Relaxed structures from a DFT study of Sc substituting for Al at the metastable form of the coincidence interface of Al3Sc(111) with N-terminated wurtzite AlN(000-1)

They can include metastable forms and reference structures, such as a clean host or a free molecule. Learned potentials proposed many of the starting structures, and made any amorphous part.

A slab (Al132N52Sc28, net moment 6.4 μB), relaxed in r2SCAN with the first 42 atoms held:
212
Lattice="11.5584 0 0 -5.7792 10.0099 0 0 0 37.69" pbc="T T F"
N 8.051 0.807 13.53
N -0.331 1.564 13.531
Al 9.42 2.101 13.467
N 8.975 3.933 13.534
N 4.977 0.054 13.588
N 2.796 2.352 13.649
N 5.889 3.166 13.575
N 0.543 4.616 13.584
N 3.635 5.432 13.571
N -1.694 6.969 13.589
N 1.389 7.705 13.645
N 4.478 8.525 13.577
N -3.926 9.286 13.589
N 6.724 6.248 13.651
Al 3.196 0.533 14.184
Al 6.301 1.373 14.181
Al 0.986 2.839 14.209
Al 4.128 3.683 14.192
Al 7.207 4.435 14.203
Al -1.216 5.163 14.187
Al 1.875 5.885 14.189
Al 4.902 6.737 14.185
Al -3.457 7.501 14.184
Al -0.384 8.271 14.18
Al 2.717 9.033 14.196
Al 5.828 9.775 14.185
Al -2.169 7.077 16.733
Al -3.611 9.604 16.727
Al -0.705 9.588 16.729
Al 6.504 2.029 16.802
Al 0.692 2.117 16.83
Sc 3.564 2.085 16.826
Al 5.026 4.549 16.766
Al 7.94 4.536 16.832
Al -0.761 4.61 16.803
Al 2.16 4.64 16.764
Sc 6.538 7.043 16.824
Sc 0.753 7.132 16.829
Al 3.672 7.075 16.76
Al 2.222 9.6 16.828
Al 5.111 9.616 16.797
Sc 9.395 2.08 16.916
N 3.196 0.56 6.543
N 4.08 3.641 6.535
N 1.849 5.937 6.541
N 4.964 6.726 6.501
N -3.476 7.491 6.543
N -0.372 8.258 6.521
N 6.308 1.321 6.553
N 0.954 2.855 6.595
N 7.194 4.409 6.555
N -1.257 5.18 6.566
N 2.742 9.027 6.56
N 5.851 9.805 6.621
Al 5.027 0.026 6.837
N 9.418 2.099 6.817
Al -1.645 6.962 6.843
Al 4.572 8.498 6.846
Al 8.044 0.843 6.875
Al -0.34 1.572 6.862
Al 2.689 2.372 6.865
Al 5.874 3.063 6.858
Al 9.017 3.919 6.876
Al 0.475 4.614 6.851
Al 3.677 5.483 6.854
Al 6.684 6.227 6.852
Al 1.35 7.754 6.86
Al -3.972 9.305 6.88
N 4.938 0.047 8.811
Al 9.408 2.093 8.836
N 2.8 2.338 8.8
N 5.852 3.176 8.798
N 0.547 4.695 8.817
N 3.613 5.412 8.8
N 6.762 6.225 8.794
N -1.725 6.995 8.815
N 1.421 7.725 8.798
N 4.478 8.503 8.818
N -3.885 9.273 8.816
N 8.06 0.766 8.89
N 8.932 3.927 8.889
N -0.352 1.591 8.972
Al 6.275 1.336 9.184
Al 0.999 2.885 9.185
Al -1.246 5.202 9.197
Al 4.957 6.719 9.205
Al -0.378 8.264 9.207
Al 5.85 9.775 9.171
Al 3.201 0.551 9.297
Al 4.082 3.639 9.289
Al 7.175 4.444 9.291
Al 1.856 5.946 9.293
Al -3.467 7.489 9.296
Al 2.735 8.998 9.297
N 6.265 1.353 11.15
N 3.183 0.56 11.219
N 1.027 2.881 11.163
N 4.085 3.642 11.205
N 7.164 4.452 11.204
N -1.225 5.2 11.16
N 1.861 5.95 11.211
N 4.963 6.714 11.171
N -3.479 7.484 11.22
N -0.361 8.263 11.181
N 2.719 8.991 11.211
N 5.865 9.747 11.151
Al 8.03 0.79 11.546
Al -0.318 1.567 11.452
N 9.404 2.106 11.456
Al 4.971 0.05 11.642
Al 8.965 3.958 11.553
Al 0.534 4.646 11.644
Al -1.688 6.975 11.644
Al 4.513 8.511 11.639
Al 2.765 2.359 11.68
Al 5.864 3.14 11.658
Al 3.638 5.439 11.653
Al 6.724 6.234 11.682
Al 1.392 7.724 11.68
Al -3.935 9.283 11.657
Sc 0.755 0.441 19.229
Al 3.626 0.399 19.17
Sc 6.514 0.378 19.22
Al 9.419 0.396 19.204
Al -0.713 2.944 19.208
Al 2.158 2.945 19.176
Al 5.07 2.906 19.155
Al 7.928 2.906 19.205
Sc -2.197 5.432 19.224
Al 0.715 5.417 19.155
Sc 3.619 5.42 19.227
Al 6.493 5.391 19.173
Al -3.597 7.937 19.17
Al -0.733 7.923 19.171
Al 2.206 7.921 19.173
Al 5.073 7.933 19.153
Sc 6.502 3.747 21.55
Al 5.063 1.243 21.559
Al 7.952 1.241 21.563
Al -0.707 1.251 21.569
Al 2.177 1.253 21.57
Al -2.166 3.76 21.568
Sc 0.729 3.76 21.558
Al 3.617 3.754 21.566
Al 5.064 6.247 21.565
Al -3.61 6.253 21.562
Al -0.722 6.256 21.559
Al 2.182 6.252 21.562
Sc 3.631 8.75 21.552
Al -5.041 8.76 21.564
Sc -2.161 8.756 21.55
Al 0.731 8.753 21.558
Al 0.73 2.085 23.942
Sc 3.62 2.081 23.948
Al 6.509 2.084 23.914
Sc 9.402 2.085 23.931
Al -0.715 4.584 23.937
Al 2.18 4.591 23.919
Al 5.072 4.582 23.923
Al 7.957 4.586 23.923
Al -2.16 7.089 23.931
Sc 0.724 7.089 23.926
Al 3.625 7.074 23.908
Sc 6.516 7.087 23.936
Al -3.593 9.586 23.935
Al -0.722 9.586 23.917
Al 2.176 9.591 23.915
Al 5.072 9.591 23.931
Sc 6.504 0.415 26.235
Sc 0.757 0.394 26.291
Al 3.638 0.405 26.339
Al 9.412 0.439 26.323
Al 2.167 2.923 26.303
Al 5.084 2.914 26.294
Al 7.962 2.92 26.293
Sc -2.158 5.426 26.286
Al 0.724 5.431 26.295
Sc 3.639 5.417 26.282
Al 6.525 5.419 26.31
Al -3.582 7.917 26.335
Al -0.727 7.929 26.328
Al 2.153 7.916 26.258
Al 5.068 7.921 26.272
Al -0.733 2.898 26.356
Al 8.008 1.264 28.592
Al 9.37 3.773 28.648
Al 2.248 6.205 28.598
Al 0.708 8.719 28.637
Sc 3.564 8.67 28.573
Al 5.18 1.185 28.738
Al 2.185 1.301 28.671
Sc 6.49 3.724 28.657
Sc 0.741 3.842 28.672
Al 3.658 3.751 28.674
Al -3.567 6.236 28.739
Al 5.087 6.228 28.698
Al -0.737 6.318 28.715
Al 6.493 8.717 28.672
Sc -2.193 8.796 28.809
Sc -0.7 1.213 28.97
Al 0.961 7.037 30.788
Sc 3.714 2.057 30.984
Al 9.34 2.452 30.987
Al 2.353 4.609 31.032
Sc 2.033 9.831 31.006
Al 0.831 2.295 31.104
Al 5.033 4.691 31.089
Al 7.96 4.665 31.119
Al 3.67 7.055 31.051
Sc 6.615 7.115 31.071
Al -3.994 9.863 31.079
Al 4.927 9.455 31.162

A slab (Al132N52Sc28, net moment 5.5 μB), relaxed in r2SCAN with the first 42 atoms held:
212
Lattice="11.5584 0 0 -5.7792 10.0099 0 0 0 37.69" pbc="T T F"
N 8.051 0.807 13.53
N -0.331 1.564 13.531
Al 9.42 2.101 13.467
N 8.975 3.933 13.534
N 4.977 0.054 13.588
N 2.796 2.352 13.649
N 5.889 3.166 13.575
N 0.543 4.616 13.584
N 3.635 5.432 13.571
N -1.694 6.969 13.589
N 1.389 7.705 13.645
N 4.478 8.525 13.577
N -3.926 9.286 13.589
N 6.724 6.248 13.651
Al 3.196 0.533 14.184
Al 6.301 1.373 14.181
Al 0.986 2.839 14.209
Al 4.128 3.683 14.192
Al 7.207 4.435 14.203
Al -1.216 5.163 14.187
Al 1.875 5.885 14.189
Al 4.902 6.737 14.185
Al -3.457 7.501 14.184
Al -0.384 8.271 14.18
Al 2.717 9.033 14.196
Al 5.828 9.775 14.185
Al -2.169 7.077 16.733
Al -3.611 9.604 16.727
Al -0.705 9.588 16.729
Al 6.504 2.029 16.802
Al 0.692 2.117 16.83
Sc 3.564 2.085 16.826
Al 5.026 4.549 16.766
Al 7.94 4.536 16.832
Al -0.761 4.61 16.803
Al 2.16 4.64 16.764
Sc 6.538 7.043 16.824
Sc 0.753 7.132 16.829
Al 3.672 7.075 16.76
Al 2.222 9.6 16.828
Al 5.111 9.616 16.797
Sc 9.395 2.08 16.916
N 3.197 0.56 6.543
N 4.081 3.641 6.535
N 1.849 5.937 6.541
N 4.965 6.726 6.502
N -3.476 7.491 6.543
N -0.371 8.258 6.521
N 6.308 1.321 6.555
N 0.954 2.855 6.591
N 7.194 4.409 6.555
N -1.257 5.18 6.567
N 2.743 9.027 6.561
N 5.852 9.805 6.617
Al 5.027 0.025 6.837
N 9.418 2.099 6.816
Al -1.644 6.962 6.844
Al 4.573 8.498 6.846
Al 8.044 0.843 6.875
Al -0.34 1.572 6.861
Al 2.69 2.372 6.864
Al 5.874 3.063 6.859
Al 9.017 3.919 6.877
Al 0.475 4.614 6.851
Al 3.677 5.483 6.854
Al 6.685 6.227 6.853
Al 1.35 7.754 6.86
Al -3.972 9.305 6.879
N 4.938 0.047 8.811
Al 9.409 2.093 8.835
N 2.8 2.338 8.799
N 5.852 3.176 8.799
N 0.547 4.694 8.817
N 3.613 5.412 8.801
N 6.763 6.225 8.794
N -1.725 6.995 8.815
N 1.422 7.725 8.798
N 4.48 8.504 8.817
N -3.885 9.273 8.816
N 8.06 0.766 8.89
N 8.933 3.927 8.89
N -0.351 1.591 8.967
Al 6.275 1.336 9.184
Al 0.999 2.884 9.187
Al -1.245 5.202 9.196
Al 4.957 6.719 9.204
Al -0.378 8.264 9.207
Al 5.85 9.776 9.173
Al 3.201 0.551 9.297
Al 4.082 3.639 9.289
Al 7.175 4.444 9.291
Al 1.856 5.946 9.293
Al -3.467 7.489 9.296
Al 2.735 8.998 9.297
N 6.266 1.353 11.15
N 3.184 0.56 11.219
N 1.027 2.88 11.163
N 4.085 3.642 11.205
N 7.165 4.452 11.204
N -1.225 5.2 11.16
N 1.861 5.949 11.211
N 4.964 6.714 11.17
N -3.479 7.484 11.22
N -0.361 8.263 11.181
N 2.719 8.991 11.211
N 5.865 9.748 11.152
Al 8.03 0.789 11.545
Al -0.316 1.567 11.46
N 9.405 2.106 11.456
Al 4.971 0.05 11.641
Al 8.966 3.957 11.553
Al 0.534 4.645 11.644
Al -1.687 6.975 11.644
Al 4.513 8.511 11.64
Al 2.766 2.359 11.68
Al 5.865 3.14 11.658
Al 3.639 5.439 11.653
Al 6.725 6.234 11.682
Al 1.392 7.724 11.68
Al -3.934 9.283 11.658
Sc 0.757 0.439 19.227
Al 3.627 0.398 19.171
Sc 6.515 0.378 19.221
Al 9.421 0.394 19.203
Al -0.712 2.944 19.204
Al 2.159 2.944 19.174
Al 5.07 2.906 19.155
Al 7.926 2.908 19.204
Sc -2.197 5.431 19.224
Al 0.717 5.419 19.154
Sc 3.62 5.42 19.227
Al 6.493 5.392 19.174
Al -3.597 7.936 19.173
Al -0.732 7.922 19.172
Al 2.206 7.92 19.173
Al 5.073 7.933 19.153
Al -0.702 1.248 21.566
Al 5.063 1.242 21.561
Al 7.95 1.24 21.563
Al 2.18 1.251 21.567
Sc 6.501 3.745 21.552
Al -2.165 3.763 21.566
Sc 0.731 3.761 21.55
Al 3.619 3.755 21.568
Al 5.065 6.247 21.568
Al -3.611 6.255 21.564
Al -0.721 6.256 21.556
Al 2.184 6.251 21.561
Sc 3.63 8.748 21.55
Al -5.039 8.759 21.565
Sc -2.157 8.755 21.556
Al 0.732 8.75 21.557
Al 0.735 2.08 23.921
Sc 3.625 2.077 23.95
Al 6.509 2.08 23.918
Sc 9.401 2.083 23.919
Al -0.715 4.589 23.922
Al 2.179 4.586 23.921
Al 5.069 4.582 23.929
Al 7.952 4.588 23.92
Al -2.163 7.09 23.93
Sc 0.73 7.086 23.925
Al 3.628 7.078 23.919
Sc 6.512 7.088 23.949
Al -3.595 9.584 23.937
Al -0.719 9.582 23.928
Al 2.172 9.587 23.915
Al 5.074 9.588 23.92
Sc 0.736 0.412 26.288
Al 3.632 0.393 26.349
Sc 6.513 0.409 26.253
Al 9.407 0.424 26.266
Al -0.728 2.914 26.276
Al 2.173 2.914 26.29
Al 5.074 2.906 26.31
Al 7.952 2.929 26.276
Sc -2.159 5.426 26.274
Al 0.732 5.443 26.298
Sc 3.634 5.414 26.292
Al 6.512 5.428 26.33
Al -3.587 7.931 26.335
Al -0.732 7.916 26.315
Al 2.165 7.907 26.273
Al 5.07 7.923 26.317
Al 8.07 1.333 28.533
Sc 0.71 3.753 28.597
Al 9.359 3.786 28.62
Al 0.716 8.645 28.552
Sc 3.574 8.778 28.611
Al 2.163 1.244 28.681
Al -0.688 1.257 28.665
Sc 6.466 3.711 28.663
Al 3.62 3.758 28.679
Al -0.752 6.235 28.692
Al 2.229 6.211 28.671
Al 7.952 6.235 28.708
Al -5.073 8.796 28.732
Al 5.148 1.176 28.761
Al 5.015 6.269 28.782
Sc -2.173 8.76 28.841
Al 0.729 7.062 30.768
Sc 7.313 0.058 30.861
Al 9.438 2.28 30.868
Al 0.703 2.114 30.983
Sc 3.633 2.093 30.97
Al 2.205 4.632 30.989
Al 8.028 4.591 31.041
Al 5.007 4.724 31.058
Sc 6.624 7.11 31.083
Al 4.956 9.742 31.052
Al -3.855 9.802 31.136
Sc 3.494 7.222 31.377

A slab (Al132N52Sc28, net moment 5.2 μB), relaxed in r2SCAN with the first 42 atoms held:
212
Lattice="11.5584 0 0 -5.7792 10.0099 0 0 0 37.69" pbc="T T F"
N 8.051 0.807 13.53
N -0.331 1.564 13.531
Al 9.42 2.101 13.467
N 8.975 3.933 13.534
N 4.977 0.054 13.588
N 2.796 2.352 13.649
N 5.889 3.166 13.575
N 0.543 4.616 13.584
N 3.635 5.432 13.571
N -1.694 6.969 13.589
N 1.389 7.705 13.645
N 4.478 8.525 13.577
N -3.926 9.286 13.589
N 6.724 6.248 13.651
Al 3.196 0.533 14.184
Al 6.301 1.373 14.181
Al 0.986 2.839 14.209
Al 4.128 3.683 14.192
Al 7.207 4.435 14.203
Al -1.216 5.163 14.187
Al 1.875 5.885 14.189
Al 4.902 6.737 14.185
Al -3.457 7.501 14.184
Al -0.384 8.271 14.18
Al 2.717 9.033 14.196
Al 5.828 9.775 14.185
Al -2.169 7.077 16.733
Al -3.611 9.604 16.727
Al -0.705 9.588 16.729
Al 6.504 2.029 16.802
Al 0.692 2.117 16.83
Sc 3.564 2.085 16.826
Al 5.026 4.549 16.766
Al 7.94 4.536 16.832
Al -0.761 4.61 16.803
Al 2.16 4.64 16.764
Sc 6.538 7.043 16.824
Sc 0.753 7.132 16.829
Al 3.672 7.075 16.76
Al 2.222 9.6 16.828
Al 5.111 9.616 16.797
Sc 9.395 2.08 16.916
N 3.197 0.56 6.543
N 4.081 3.641 6.535
N 1.849 5.937 6.541
N 4.965 6.726 6.503
N -3.476 7.491 6.544
N -0.371 8.258 6.521
N 6.308 1.322 6.555
N 0.954 2.855 6.593
N 7.194 4.409 6.556
N -1.257 5.18 6.568
N 2.743 9.027 6.561
N 5.852 9.805 6.619
Al 5.027 0.025 6.837
N 9.418 2.099 6.816
Al -1.645 6.962 6.844
Al 4.573 8.498 6.847
Al 8.044 0.843 6.875
Al -0.34 1.572 6.862
Al 2.69 2.372 6.865
Al 5.874 3.063 6.859
Al 9.017 3.919 6.877
Al 0.475 4.614 6.851
Al 3.677 5.483 6.854
Al 6.685 6.227 6.853
Al 1.35 7.754 6.86
Al -3.972 9.305 6.88
N 4.938 0.047 8.812
Al 9.409 2.093 8.836
N 2.8 2.338 8.8
N 5.852 3.176 8.799
N 0.547 4.694 8.817
N 3.613 5.411 8.801
N 6.763 6.225 8.795
N -1.725 6.995 8.816
N 1.422 7.725 8.798
N 4.479 8.503 8.818
N -3.885 9.273 8.816
N 8.06 0.766 8.89
N 8.932 3.927 8.89
N -0.351 1.591 8.969
Al 6.275 1.336 9.184
Al 0.999 2.885 9.186
Al -1.245 5.202 9.196
Al 4.957 6.719 9.204
Al -0.378 8.264 9.207
Al 5.85 9.776 9.172
Al 3.201 0.551 9.297
Al 4.082 3.639 9.289
Al 7.175 4.444 9.291
Al 1.856 5.946 9.293
Al -3.467 7.489 9.297
Al 2.735 8.998 9.297
N 6.266 1.353 11.15
N 3.184 0.56 11.219
N 1.027 2.88 11.163
N 4.085 3.642 11.205
N 7.165 4.452 11.204
N -1.225 5.2 11.16
N 1.861 5.949 11.211
N 4.963 6.714 11.171
N -3.479 7.484 11.22
N -0.361 8.263 11.181
N 2.719 8.991 11.211
N 5.865 9.748 11.152
Al 8.03 0.789 11.545
Al -0.317 1.567 11.458
N 9.405 2.106 11.456
Al 4.971 0.05 11.641
Al 8.966 3.957 11.552
Al 0.534 4.645 11.644
Al -1.687 6.975 11.644
Al 4.513 8.511 11.639
Al 2.766 2.359 11.68
Al 5.865 3.14 11.658
Al 3.638 5.439 11.653
Al 6.725 6.234 11.682
Al 1.392 7.724 11.68
Al -3.935 9.283 11.658
Sc 0.757 0.44 19.226
Al 3.627 0.398 19.17
Sc 6.516 0.378 19.221
Al 9.42 0.394 19.203
Al -0.712 2.944 19.207
Al 2.157 2.946 19.174
Al 5.07 2.906 19.155
Al 7.926 2.908 19.204
Sc -2.196 5.432 19.224
Al 0.717 5.42 19.157
Sc 3.619 5.42 19.228
Al 6.493 5.392 19.172
Al -3.595 7.937 19.17
Al -0.73 7.922 19.173
Al 2.204 7.92 19.175
Al 5.072 7.934 19.151
Sc 6.5 3.748 21.548
Al -0.702 1.249 21.566
Al 5.067 1.24 21.562
Al 7.952 1.239 21.561
Al 2.179 1.253 21.564
Al -2.162 3.762 21.566
Sc 0.732 3.763 21.555
Al 3.617 3.758 21.569
Al 5.063 6.249 21.563
Al -3.606 6.255 21.562
Al -0.716 6.259 21.561
Al 2.18 6.255 21.568
Sc 3.631 8.749 21.551
Al -5.04 8.761 21.559
Sc -2.158 8.756 21.55
Al 0.733 8.75 21.565
Al 0.735 2.075 23.92
Sc 3.623 2.082 23.941
Al 6.51 2.079 23.908
Sc 9.403 2.083 23.922
Al -0.713 4.588 23.928
Al 2.172 4.592 23.939
Al 5.067 4.587 23.919
Al 7.956 4.585 23.915
Al -2.154 7.092 23.933
Al 3.625 7.085 23.924
Sc 6.515 7.088 23.926
Al -3.601 9.592 23.925
Al -0.719 9.577 23.926
Al 2.175 9.586 23.917
Al 5.073 9.591 23.925
Sc 0.726 7.086 23.957
Sc 6.501 0.396 26.24
Sc 0.739 0.427 26.306
Al 3.638 0.402 26.309
Al 9.394 0.418 26.281
Al -0.716 2.915 26.271
Al 2.186 2.928 26.295
Al 5.082 2.914 26.288
Al 7.952 2.908 26.273
Sc -2.146 5.419 26.265
Sc 3.643 5.438 26.29
Al 6.529 5.423 26.292
Al -3.573 7.934 26.287
Al 2.169 7.922 26.301
Al 5.082 7.933 26.283
Al 0.715 5.435 26.378
Al -0.691 7.881 26.419
Al 7.976 1.253 28.576
Sc 0.729 3.663 28.637
Al 9.36 3.691 28.56
Al 2.151 6.219 28.647
Al -3.578 6.26 28.585
Sc 3.62 8.741 28.607
Al 5.151 1.215 28.682
Al 10.811 1.205 28.713
Al 2.193 1.253 28.697
Sc 6.471 3.735 28.65
Al 3.648 3.814 28.655
Al 5.114 6.275 28.698
Al -5.024 8.8 28.688
Sc -2.186 8.812 28.727
Al 0.723 8.731 28.775
Sc -0.8 6.124 29.59
Sc 3.781 2.186 30.946
Al 8.247 4.619 30.885
Al 9.981 2.58 30.956
Al 2.291 4.721 30.982
Sc 6.854 7.12 30.995
Al 1.416 7.373 31.018
Sc 8.204 0.096 31.122
Al 0.985 2.173 31.132
Al 5.089 4.789 31.073
Al 5.253 9.693 31.056
Al -3.647 9.803 31.098
Al 3.989 7.259 31.154
